Relaxed structures from a DFT study of the As vacancy at the Ga core of the 30° Shockley partial in GaAs (F-43m)

They can include metastable forms and reference structures, such as a clean host or a free molecule. Learned potentials proposed many of the starting structures, and made any amorphous part.

The defect in the dipole's cell (As287Ga288, charge +3), relaxed in r2SCAN:
575
Lattice="21.4436 -19.6645 0.9696 20.3312 19.6645 -0.8532 0 0 16.0337" pbc="T T T"
As 12.491 9.398 -0.365
Ga 14.818 10.219 -0.261
Ga 28.719 10.225 -0.279
As 17.196 6.131 -0.19
Ga 19.515 6.939 -0.154
Ga 26.448 6.943 -0.191
As 19.487 9.394 -0.173
As 26.423 9.391 -0.204
Ga 21.804 10.206 -0.161
As 14.841 12.701 -0.245
Ga 17.182 13.491 -0.159
Ga 24.115 13.476 -0.154
As 21.911 2.852 -0.068
Ga 17.261 3.678 -0.119
Ga 24.21 3.675 -0.085
As 24.148 6.124 -0.146
As 21.804 12.662 -0.132
As 24.136 15.93 -0.082
As 17.233 15.956 -0.08
Ga 19.578 16.782 -0.044
As 12.971 -0.459 0.143
Ga 15.217 0.41 0.054
Ga 22.026 0.401 0.051
Ga 12.988 -2.919 0.288
Ga 26.848 -2.862 0.25
As 29.285 -6.95 0.404
As 31.621 -3.607 0.413
Ga 10.729 -6.304 0.472
Ga 31.607 -6.099 0.501
As 10.758 -3.897 0.477
As 8.392 -7.008 0.598
Ga 6.102 -2.904 0.718
Ga 33.958 -2.816 0.834
As 6.139 -0.43 0.855
Ga 3.905 0.445 0.96
As 41.208 -0.417 1.076
Ga 38.933 0.442 1.155
As 4.226 2.885 1.202
As 34.08 -0.357 1.26
Ga 6.589 3.683 1.266
As 6.639 6.14 1.369
Ga 34.46 3.843 1.588
As 34.524 6.257 1.567
Ga 8.985 6.918 1.557
Ga 11.324 10.235 1.613
As 11.429 2.804 1.682
As 32.182 3.037 1.717
As 13.69 6.125 1.717
Ga 29.897 7.011 1.698
As 29.889 9.443 1.705
As 9.582 -0.625 1.763
Ga 13.745 3.667 1.796
As 27.617 6.142 1.805
Ga 16.014 6.946 1.792
As 15.995 9.41 1.759
As 22.959 9.39 1.84
Ga 18.322 10.213 1.823
Ga 25.268 10.203 1.809
As 18.333 12.675 1.849
As 25.261 12.653 1.833
As 18.434 2.856 1.91
As 25.374 2.858 1.925
Ga 20.744 3.671 1.925
Ga 27.661 3.692 1.88
As 20.679 6.124 1.86
Ga 22.989 6.938 1.858
Ga 20.657 13.488 1.878
Ga 23.024 16.775 1.946
As 30.036 -0.404 1.989
Ga 25.507 0.408 2.03
As 20.702 15.946 1.955
As 16.283 -0.416 2.115
As 23.215 -0.419 2.058
Ga 11.767 0.391 2.076
Ga 18.58 0.408 2.073
As 18.745 -16.767 2.217
Ga 21.067 -15.94 2.177
As 21.042 -3.681 2.193
Ga 16.411 -2.867 2.217
Ga 23.351 -2.868 2.197
As 21.116 -13.49 2.254
Ga 23.44 -12.677 2.263
Ga 16.509 -12.632 2.329
As 16.507 -10.193 2.342
As 23.453 -10.223 2.29
Ga 18.819 -9.388 2.295
Ga 25.778 -9.416 2.334
As 25.765 -6.958 2.308
As 18.792 -6.941 2.276
Ga 21.103 -6.131 2.259
As 14.118 -3.703 2.307
As 28.043 -3.683 2.291
Ga 30.351 -2.822 2.338
Ga 14.157 -6.154 2.353
Ga 28.086 -6.142 2.381
Ga 9.556 -3.012 2.408
Ga 32.123 0.715 2.428
As 30.447 -10.268 2.483
Ga 11.874 -9.434 2.473
As 11.862 -6.995 2.497
As 32.786 -6.947 2.531
Ga 7.234 -6.204 2.618
Ga 35.121 -6.156 2.727
As 7.25 -3.76 2.668
Ga 7.493 0.41 2.743
As 35.185 -3.688 2.794
Ga 37.54 -2.881 2.908
As 2.825 -0.424 2.963
Ga 0.547 0.432 3.021
As 37.775 -0.424 3.125
Ga 35.507 0.413 3.238
As 7.799 2.822 3.259
As 35.621 2.887 3.482
Ga 10.174 3.577 3.608
As 10.164 6.063 3.592
Ga 33.366 7.032 3.591
As 12.493 9.395 3.641
Ga 31.064 3.874 3.737
As 31.046 6.281 3.706
Ga 12.492 6.917 3.695
Ga 28.734 10.224 3.733
As 14.929 2.85 3.844
As 17.188 6.126 3.814
Ga 26.459 6.954 3.816
As 19.486 9.396 3.83
As 26.43 9.402 3.804
Ga 14.822 10.208 3.755
Ga 21.804 10.21 3.845
As 14.845 12.676 3.767
As 21.917 2.855 3.941
As 28.835 2.869 3.866
Ga 17.253 3.67 3.891
Ga 24.214 3.675 3.923
As 24.158 6.127 3.862
Ga 19.509 6.938 3.854
As 21.812 12.668 3.871
Ga 17.176 13.484 3.857
Ga 24.128 13.487 3.852
As 17.234 15.945 3.938
As 24.176 15.946 3.92
Ga 28.897 0.393 4.011
Ga 19.566 16.777 3.974
As 19.773 -0.414 4.071
As 26.624 -0.422 4.075
Ga 15.06 0.406 4.088
Ga 22.066 0.406 4.057
As 22.193 -16.777 4.172
Ga 17.589 -15.932 4.237
Ga 24.526 -15.949 4.182
As 17.579 -3.684 4.219
As 24.526 -3.692 4.224
Ga 19.879 -2.864 4.188
As 12.735 -0.438 4.198
As 17.648 -13.484 4.305
As 24.59 -13.496 4.269
Ga 19.963 -12.667 4.266
Ga 26.923 -12.689 4.332
As 19.97 -10.215 4.294
Ga 22.288 -9.404 4.291
As 15.329 -6.952 4.345
As 22.266 -6.952 4.272
Ga 17.634 -6.133 4.282
Ga 24.584 -6.145 4.296
Ga 12.941 -2.886 4.3
Ga 26.837 -2.866 4.258
As 26.951 -10.227 4.351
Ga 15.351 -9.393 4.359
As 29.292 -6.943 4.406
As 31.649 -3.595 4.393
As 13.047 -10.211 4.453
Ga 29.283 -9.42 4.459
Ga 10.67 -6.141 4.49
Ga 31.616 -6.085 4.493
As 10.637 -3.663 4.5
As 8.383 -6.995 4.609
Ga 6.168 -2.906 4.718
Ga 34.022 -2.864 4.806
As 6.409 -0.442 4.813
Ga 4.087 0.417 4.93
Ga 32.237 0.669 4.902
As 41.155 -0.423 5.112
As 34.36 -0.439 5.223
Ga 38.884 0.434 5.176
As 4.253 2.872 5.199
Ga 6.603 3.671 5.259
As 6.649 6.133 5.365
Ga 34.503 3.786 5.5
As 34.539 6.216 5.556
Ga 8.989 6.917 5.556
Ga 11.324 10.234 5.616
As 11.386 2.779 5.712
As 32.231 2.986 5.671
As 13.677 6.104 5.728
Ga 29.899 7.007 5.742
As 29.89 9.441 5.733
Ga 13.724 3.64 5.813
Ga 27.663 3.693 5.85
As 27.615 6.144 5.817
Ga 16.008 6.925 5.803
As 15.998 9.386 5.767
As 22.956 9.389 5.848
Ga 18.323 10.201 5.831
Ga 25.265 10.199 5.818
As 25.253 12.648 5.847
As 18.438 2.859 5.915
As 25.377 2.857 5.936
Ga 20.747 3.673 5.931
As 20.679 6.125 5.866
Ga 22.989 6.937 5.862
As 18.341 12.661 5.854
Ga 20.663 13.483 5.883
Ga 23.035 16.78 5.942
As 30.242 -0.351 5.973
Ga 18.596 0.41 6.045
As 20.715 15.941 5.955
As 16.306 -0.42 6.062
As 23.207 -0.419 6.091
Ga 25.497 0.408 6.072
As 18.725 -16.774 6.216
Ga 21.046 -15.941 6.183
As 21.041 -3.683 6.207
Ga 16.412 -2.87 6.212
Ga 23.348 -2.869 6.208
As 21.109 -13.491 6.26
Ga 23.432 -12.671 6.271
Ga 16.51 -12.646 6.323
As 23.453 -10.218 6.298
Ga 18.818 -9.393 6.304
Ga 25.779 -9.41 6.342
As 25.773 -6.951 6.314
As 18.79 -6.945 6.289
Ga 14.161 -6.155 6.35
Ga 21.101 -6.134 6.271
As 14.12 -3.706 6.287
As 28.067 -3.667 6.289
Ga 30.38 -2.788 6.3
Ga 11.627 0.378 6.271
As 16.508 -10.203 6.352
As 11.863 -6.993 6.444
Ga 28.097 -6.13 6.379
As 30.448 -10.27 6.486
Ga 11.87 -9.428 6.456
As 32.784 -6.949 6.531
Ga 7.226 -6.216 6.638
Ga 9.522 -3.012 6.625
Ga 35.123 -6.178 6.734
As 7.222 -3.776 6.714
As 35.19 -3.713 6.809
Ga 37.534 -2.884 6.919
As 2.869 -0.418 6.908
Ga 7.348 0.429 6.944
Ga 0.588 0.43 6.975
As 37.725 -0.423 7.172
Ga 35.46 0.48 7.211
As 9.514 -0.619 7.253
As 7.76 2.847 7.286
As 35.613 2.92 7.48
Ga 10.151 3.592 7.63
As 10.154 6.072 7.602
Ga 33.37 7.009 7.577
As 12.492 9.39 7.645
Ga 31.085 3.717 7.711
As 31.08 6.169 7.709
Ga 12.488 6.914 7.702
Ga 28.72 10.223 7.745
As 17.194 6.131 7.826
Ga 26.45 6.942 7.825
As 19.486 9.395 7.843
As 26.423 9.39 7.814
Ga 14.829 10.182 7.761
As 14.863 12.647 7.76
Ga 29.027 0.456 7.949
As 14.949 2.848 7.851
As 28.816 2.89 7.866
Ga 17.259 3.679 7.898
Ga 24.213 3.675 7.93
As 24.148 6.125 7.872
Ga 19.513 6.94 7.862
Ga 21.802 10.206 7.855
As 21.802 12.662 7.884
Ga 17.192 13.469 7.861
Ga 24.114 13.477 7.863
As 17.256 15.933 7.931
As 24.135 15.931 7.934
As 21.913 2.853 7.951
Ga 19.594 16.773 7.98
As 19.73 -0.413 8.086
As 26.732 -0.41 8.064
Ga 15.215 0.41 8.071
Ga 22.03 0.403 8.072
As 22.199 -16.779 8.166
Ga 24.533 -15.953 8.179
Ga 17.597 -15.936 8.24
As 17.563 -3.682 8.23
As 24.538 -3.684 8.228
Ga 19.867 -2.863 8.197
As 12.969 -0.459 8.159
As 17.648 -13.487 8.31
As 24.591 -13.499 8.267
Ga 19.963 -12.668 8.273
Ga 26.927 -12.701 8.333
As 19.973 -10.217 8.301
Ga 22.29 -9.403 8.299
As 22.273 -6.95 8.28
Ga 17.621 -6.133 8.291
Ga 24.591 -6.139 8.301
Ga 12.987 -2.918 8.306
Ga 26.851 -2.861 8.25
As 26.95 -10.236 8.356
Ga 15.339 -9.4 8.363
As 15.313 -6.953 8.355
As 29.286 -6.95 8.411
As 31.624 -3.608 8.388
As 13.029 -10.212 8.456
Ga 29.281 -9.429 8.463
Ga 10.727 -6.303 8.494
Ga 31.61 -6.102 8.495
As 10.756 -3.896 8.496
As 8.39 -7.01 8.619
Ga 6.1 -2.903 8.734
Ga 33.983 -2.896 8.783
As 6.137 -0.43 8.874
Ga 3.902 0.444 8.979
As 41.24 -0.428 9.107
Ga 38.968 0.422 9.135
As 34.19 -0.423 9.166
As 4.223 2.883 9.217
Ga 6.587 3.68 9.282
As 6.637 6.137 9.384
Ga 34.494 3.778 9.516
As 34.537 6.206 9.561
Ga 8.983 6.911 9.572
Ga 11.323 10.215 9.624
As 11.428 2.803 9.698
As 32.217 2.974 9.748
As 13.689 6.123 9.733
Ga 29.907 6.989 9.712
As 29.893 9.427 9.726
As 9.58 -0.623 9.779
Ga 13.744 3.666 9.813
As 27.62 6.139 9.823
Ga 16.016 6.936 9.816
As 15.999 9.397 9.787
Ga 18.325 10.204 9.845
Ga 25.266 10.204 9.825
As 25.26 12.654 9.85
As 18.432 2.857 9.927
As 25.382 2.857 9.941
Ga 20.742 3.672 9.94
Ga 27.668 3.69 9.883
As 20.676 6.124 9.877
Ga 22.986 6.938 9.873
As 22.957 9.39 9.857
As 18.34 12.665 9.873
Ga 20.663 13.483 9.9
As 30.108 -0.398 10.038
Ga 25.529 0.409 10.043
As 20.711 15.942 9.98
Ga 23.032 16.775 9.968
As 16.279 -0.417 10.131
As 23.231 -0.418 10.076
Ga 11.765 0.391 10.092
Ga 18.576 0.408 10.088
As 18.745 -16.784 10.216
Ga 21.064 -15.946 10.187
As 21.046 -3.682 10.209
Ga 16.409 -2.868 10.235
Ga 23.355 -2.868 10.212
As 21.113 -13.495 10.266
Ga 16.511 -12.65 10.325
Ga 23.437 -12.68 10.277
As 23.451 -10.225 10.306
Ga 18.817 -9.396 10.307
Ga 25.776 -9.419 10.348
As 25.763 -6.96 10.322
As 18.792 -6.947 10.291
Ga 21.103 -6.133 10.274
As 14.117 -3.704 10.325
As 28.039 -3.687 10.298
Ga 30.346 -2.837 10.297
Ga 32.295 0.604 10.33
As 16.506 -10.208 10.353
Ga 14.155 -6.156 10.371
Ga 28.085 -6.149 10.384
Ga 9.555 -3.01 10.426
As 30.443 -10.276 10.497
Ga 11.875 -9.44 10.494
As 11.862 -7 10.518
As 32.781 -6.966 10.534
Ga 7.232 -6.201 10.634
Ga 35.135 -6.242 10.721
As 7.249 -3.758 10.685
As 35.215 -3.75 10.751
Ga 7.493 0.411 10.76
Ga 35.729 0.543 10.767
Ga 37.575 -2.935 10.923
As 2.831 -0.425 10.99
Ga 0.556 0.432 11.048
As 37.83 -0.47 11.167
As 7.798 2.823 11.275
As 35.634 2.874 11.481
Ga 10.174 3.576 11.626
As 10.164 6.062 11.61
Ga 33.383 6.99 11.59
Ga 31.075 3.836 11.746
As 31.06 6.247 11.724
Ga 12.493 6.913 11.713
As 12.491 9.392 11.659
Ga 28.732 10.225 11.743
As 17.188 6.123 11.838
Ga 26.455 6.954 11.828
As 26.428 9.402 11.819
Ga 14.822 10.197 11.781
As 14.845 12.675 11.794
As 14.928 2.85 11.861
As 28.833 2.873 11.887
Ga 17.252 3.668 11.91
Ga 24.211 3.676 11.935
As 24.155 6.127 11.876
Ga 19.509 6.936 11.873
As 19.488 9.393 11.852
Ga 21.805 10.208 11.864
As 21.816 12.666 11.893
Ga 17.183 13.469 11.879
Ga 24.131 13.486 11.871
As 24.18 15.945 11.941
Ga 28.918 0.405 12.037
As 21.915 2.854 11.954
As 17.243 15.937 11.969
Ga 19.578 16.779 11.996
As 19.769 -0.417 12.083
As 26.647 -0.424 12.097
Ga 15.058 0.406 12.104
Ga 22.061 0.405 12.065
As 22.192 -16.776 12.187
Ga 24.527 -15.95 12.199
Ga 17.622 -15.935 12.238
As 17.578 -3.689 12.235
As 24.533 -3.691 12.24
Ga 19.879 -2.867 12.203
As 12.733 -0.439 12.215
As 17.646 -13.488 12.313
As 24.587 -13.498 12.285
Ga 19.966 -12.67 12.279
Ga 26.92 -12.696 12.348
As 19.969 -10.219 12.309
Ga 22.288 -9.406 12.307
As 22.267 -6.952 12.288
Ga 17.632 -6.138 12.297
Ga 24.586 -6.145 12.313
Ga 12.94 -2.886 12.317
Ga 26.847 -2.871 12.276
As 26.942 -10.235 12.367
Ga 15.35 -9.405 12.37
As 15.328 -6.961 12.359
As 29.261 -6.968 12.423
As 31.547 -3.661 12.405
As 13.052 -10.243 12.465
Ga 29.275 -9.443 12.475
Ga 31.591 -6.174 12.511
Ga 10.669 -6.14 12.506
As 10.636 -3.663 12.517
As 8.383 -6.994 12.623
Ga 33.926 -3.348 12.729
Ga 6.171 -2.904 12.737
As 6.414 -0.441 12.832
Ga 32.1 0.681 12.884
Ga 4.094 0.418 12.951
As 41.142 -0.417 13.138
Ga 38.888 0.493 13.211
As 4.254 2.873 13.217
Ga 6.605 3.672 13.277
As 6.649 6.133 13.382
Ga 34.485 3.737 13.534
As 34.544 6.178 13.573
Ga 8.99 6.915 13.575
Ga 11.326 10.224 13.638
As 11.387 2.78 13.73
As 32.211 2.953 13.737
As 13.677 6.106 13.748
Ga 29.893 7.011 13.744
As 29.888 9.443 13.738
Ga 13.725 3.641 13.831
As 27.611 6.146 13.829
Ga 16.007 6.927 13.825
As 15.996 9.392 13.794
Ga 25.265 10.199 13.834
As 18.438 2.856 13.932
As 25.368 2.858 13.948
Ga 20.746 3.671 13.947
Ga 27.65 3.698 13.872
As 20.68 6.123 13.884
Ga 22.989 6.936 13.879
As 22.958 9.387 13.865
Ga 18.324 10.201 13.852
As 25.255 12.647 13.864
As 18.342 12.663 13.88
Ga 20.665 13.484 13.901
As 30.226 -0.387 14.049
As 20.718 15.943 13.978
Ga 23.039 16.782 13.961
As 16.304 -0.422 14.078
As 23.196 -0.423 14.097
Ga 18.594 0.407 14.06
Ga 25.479 0.409 14.081
As 18.731 -16.734 14.245
Ga 21.066 -15.93 14.203
As 21.04 -3.686 14.223
Ga 16.411 -2.873 14.227
Ga 23.349 -2.872 14.224
As 21.112 -13.482 14.279
Ga 16.515 -12.656 14.338
Ga 23.437 -12.668 14.288
As 23.453 -10.215 14.315
Ga 18.816 -9.398 14.319
As 25.769 -6.952 14.334
As 18.788 -6.949 14.305
Ga 21.1 -6.137 14.287
As 14.12 -3.709 14.302
As 28.059 -3.675 14.316
Ga 11.629 0.379 14.289
As 16.503 -10.212 14.366
Ga 25.779 -9.412 14.362
Ga 14.161 -6.159 14.364
Ga 28.093 -6.14 14.41
Ga 30.377 -2.831 14.383
As 30.447 -10.271 14.506
Ga 11.873 -9.438 14.463
As 11.864 -7.001 14.455
As 32.773 -6.953 14.561
Ga 9.524 -3.011 14.642
Ga 7.227 -6.215 14.652
Ga 35.104 -6.154 14.744
As 7.225 -3.776 14.73
As 35.137 -3.61 14.829
Ga 37.524 -2.881 14.928
As 2.867 -0.416 14.925
Ga 0.586 0.436 14.998
Ga 7.353 0.431 14.962
As 37.666 -0.404 15.157
As 9.517 -0.618 15.271
As 7.762 2.849 15.304
As 35.636 3.059 15.581
Ga 10.153 3.595 15.648
As 10.156 6.075 15.621
Ga 33.366 7.006 15.598
As 31.064 6.2 15.715
Ga 12.49 6.92 15.722
Ga 35.614 0.685 15.793
Ga 31.044 3.763 15.76
As 14.95 2.848 15.868
As 28.794 2.892 15.884
Ga 28.963 0.456 15.996
As 19.727 -0.415 16.1
As 26.685 -0.414 16.07
As 22.203 -16.774 16.188
Ga 24.537 -15.95 16.198
As 17.562 -3.683 16.245
As 24.536 -3.685 16.247
Ga 19.866 -2.865 16.213
Ga 17.644 -15.873 16.285
As 24.593 -13.497 16.285
As 17.661 -13.441 16.338
Ga 19.98 -12.647 16.296
As 19.979 -10.202 16.321
Ga 22.296 -9.396 16.318
As 22.273 -6.946 16.298
Ga 17.621 -6.134 16.307
Ga 24.591 -6.138 16.323
Ga 26.929 -12.7 16.351
As 26.951 -10.235 16.375
Ga 15.339 -9.401 16.38
As 15.313 -6.954 16.37
As 13.03 -10.214 16.465
Ga 29.282 -9.428 16.485
